Relaxed crystal structures

Ca3TeO6 (P21/c), relaxed in PBE:
{"group": "P2_1/n", "cell": {"a": 5.622, "b": 5.864, "c": 8.121, "beta": 90.27}, "sites": [["Te", "2a", 0, 0, 0], ["Ca", "2d", 0, 0, 0.5], ["Ca", "4e", 0.5156, 0.9468, 0.2439], ["O", "4e", 0.1147, 0.0572, 0.2248], ["O", "4e", 0.7172, 0.1789, 0.0494], ["O", "4e", 0.1708, 0.2746, 0.9279]]}

BaTeO3 (P21/m), relaxed in PBE:
{"group": "P2_1/m", "cell": {"a": 4.637, "b": 6.054, "c": 7.373, "beta": 110.13}, "sites": [["Ba", "2e", 0.3456, 0.25, 0.6855], ["Te", "2e", 0.0787, 0.25, 0.1486], ["O", "2e", 0.4556, 0.25, 0.1019], ["O", "4f", 0.153, 0.0135, 0.3273]]}

LaTaO3(TeO3) (P21/m), relaxed in PBE:
{"group": "P2_1/m", "cell": {"a": 6.521, "b": 7.535, "c": 6.892, "beta": 78.8}, "sites": [["Ta", "2a", 0, 0, 0], ["La", "2e", 0.4819, 0.25, 0.908], ["Te", "2e", 0.9705, 0.25, 0.4806], ["O", "2e", 0.6851, 0.25, 0.586], ["O", "2e", 0.0739, 0.25, 0.9236], ["O", "4f", 0.9811, 0.0588, 0.2936], ["O", "4f", 0.2999, -0.0394, -0.0248]]}

LaTaO3(TeO3) (Cmc21), no spin, relaxed in PBE:
{"group": "Cmc2_1", "cell": {"a": 5.479, "b": 16.889, "c": 5.502}, "sites": [["La", "4a", 0, 0.0953, 0], ["Ta", "4a", 0, 0.2463, 0.474], ["Te", "4a", 0, 0.4329, 0.0785], ["O", "4a", 0, 0.141, 0.5809], ["O", "4a", 0, 0.3675, 0.3705], ["O", "8b", 0.2352, 0.2197, 0.1862], ["O", "8b", 0.2451, 0.4989, 0.2256]]}

YTaO3(TeO3) (P21), relaxed in PBE:
{"group": "P2_1", "cell": {"a": 5.425, "b": 5.409, "c": 9.149, "beta": 114.37}, "sites": [["Ta", "2a", 0.2423, 0, 0.9915], ["Y", "2a", 0.8665, 1.0094, 0.3338], ["Te", "2a", 0.4105, 0.4126, 0.3611], ["O", "2a", 0.3982, 0.1166, 0.2358], ["O", "2a", 0.1184, 0.8764, 0.781], ["O", "2a", 0.4036, 0.3247, 0.918], ["O", "2a", 0.9449, 0.2434, 0.9485], ["O", "2a", 0.2686, 0.2555, 0.4996], ["O", "2a", 0.7661, 0.2737, 0.5037]]}

Ta(BO3)(TeO3) (P3), relaxed in PBE:
{"group": "P3", "cell": {"a": 5.158, "c": 5.344}, "sites": [["Ta", "1a", 0, 0, 0], ["B", "1b", "1/3", "2/3", 0.8013], ["Te", "1c", "2/3", "1/3", 0.4114], ["O", "3d", 0.1262, 0.3638, 0.7953], ["O", "3d", 0.3307, 0.2791, 0.2269]]}

LaTaO3(TeO3) (C2/m), no spin, relaxed in PBE:
{"group": "C2/m", "cell": {"a": 16.767, "b": 5.508, "c": 5.452, "beta": 92}, "sites": [["Ta", "2a", 0, 0, 0], ["Ta", "2d", 0, 0.5, 0.5], ["Te", "4i", 0.1869, 0, 0.4209], ["La", "4i", 0.1492, 0.5, 0.9901], ["O", "4i", 0.1146, 0, 0.1159], ["O", "4i", 0.1102, 0.5, 0.3957], ["O", "8j", 0.9691, 0.2559, 0.2358], ["O", "8j", 0.2508, 0.2392, 0.2554]]}

YTaO3(TeO3) (P21/m), relaxed in PBE:
{"group": "P2_1/m", "cell": {"a": 6.285, "b": 7.405, "c": 6.85, "beta": 75.89}, "sites": [["Ta", "2a", 0, 0, 0], ["Y", "2e", 0.4807, 0.25, 0.9236], ["Te", "2e", 0.9719, 0.25, 0.4891], ["O", "2e", 0.6724, 0.25, 0.6131], ["O", "2e", 0.0965, 0.25, 0.9188], ["O", "4f", 0.9777, 0.0581, 0.2977], ["O", "4f", 0.3104, 0.9519, 0.9672]]}
